Relaxed point defects in PtO2 (Pnnm)

Each is one defect in a periodic cell, named by the atoms that it adds and removes. Nearby atoms may have rearranged, and its site needn't be the most stable one. Unless it was free, the lattice is the bulk crystal's, which may come from another functional.

One interstitial H atom (HO48Pt24, net moment 0.4 μB), relaxed in r2SCAN with the lattice free:
73
Lattice="-9.0361 0.0221 0.0001 0.0001 0 -9.4721 -4.4961 -9.0724 0.0001" pbc="T T T"
Pt -9.028 -9.041 -9.466
O -10.1 -8.409 -7.911
O -5.579 -8.427 -7.906
Pt -11.294 -6.789 -7.91
Pt -6.76 -6.794 -7.903
O -7.949 -5.179 -7.902
O -3.448 -5.196 -7.906
O -10.1 -3.878 -7.904
O -5.582 -3.871 -7.907
Pt -6.774 -2.257 -7.909
Pt -2.259 -2.282 -7.904
O -3.456 -0.657 -7.902
O -7.966 -0.633 -7.914
O -12.364 -7.437 -6.33
O -7.832 -7.447 -6.33
O -10.213 -6.15 -6.33
O -5.685 -6.155 -6.33
Pt -9.028 -4.53 -6.33
Pt -4.515 -4.532 -6.33
O -7.847 -2.907 -6.33
O -3.34 -2.912 -6.33
O -5.708 -1.606 -6.33
O -1.188 -1.632 -6.33
Pt -4.522 0.006 -6.33
Pt -0.009 -0.007 -6.33
O -5.578 -8.427 -4.754
Pt -6.76 -6.794 -4.756
O -7.949 -5.179 -4.758
O -3.448 -5.195 -4.754
O -10.1 -3.877 -4.756
O -5.582 -3.871 -4.753
Pt -6.774 -2.257 -4.75
Pt -2.26 -2.282 -4.755
O -3.456 -0.657 -4.758
O -10.1 -8.409 -4.748
Pt -11.294 -6.789 -4.75
O -7.966 -0.634 -4.746
Pt -9.028 -9.041 -3.194
O -12.373 -7.436 -3.171
O -7.839 -7.429 -3.183
O -10.217 -6.146 -3.175
O -5.699 -6.141 -3.171
Pt -9.023 -4.534 -3.182
Pt -4.514 -4.532 -3.174
O -7.839 -2.913 -3.173
O -3.318 -2.933 -3.167
O -1.171 -1.654 -3.182
O -5.698 -1.602 -3.175
Pt -0.01 -0.018 -3.178
O -10.079 -8.387 -1.594
O -5.649 -8.446 -1.594
Pt -11.293 -6.79 -1.594
Pt -6.783 -6.75 -1.594
O -7.948 -5.154 -1.594
O -3.453 -5.198 -1.594
O -10.097 -3.922 -1.594
O -5.575 -3.865 -1.594
Pt -2.205 -2.355 -1.594
Pt -6.773 -2.254 -1.594
O -7.978 -0.644 -1.594
O -3.357 -0.643 -1.594
H -2.502 -0.056 -1.594
O -12.373 -7.436 -0.017
O -7.839 -7.429 -0.005
O -10.218 -6.146 -0.013
O -5.699 -6.14 -0.016
Pt -9.023 -4.534 -0.005
Pt -4.514 -4.532 -0.013
O -7.838 -2.914 -0.015
O -3.318 -2.933 -0.021
O -1.169 -1.655 -0.005
O -5.698 -1.602 -0.013
Pt -0.01 -0.018 -0.009
